Relaxed crystal structures

Ir2O5 (C2/c), relaxed in r2SCAN:
{"group": "C2/c", "cell": {"a": 12.176, "b": 4.695, "c": 5.263, "beta": 99.89}, "sites": [["Ir", "8f", 0.141, 0.2386, 0.2908], ["O", "4e", 0, 0.4294, 0.25], ["O", "8f", 0.0911, 0.0699, 0.9652], ["O", "8f", 0.2022, 0.4234, 0.6272]]}

UCo5 (F-43m), relaxed in r2SCAN:
{"group": "F-43m", "cell": {"a": 6.796}, "sites": [["U", "4a", 0, 0, 0], ["Co", "4c", 0.25, 0.25, 0.25], ["Co", "16e", 0.6242, 0.6242, 0.6242]]}
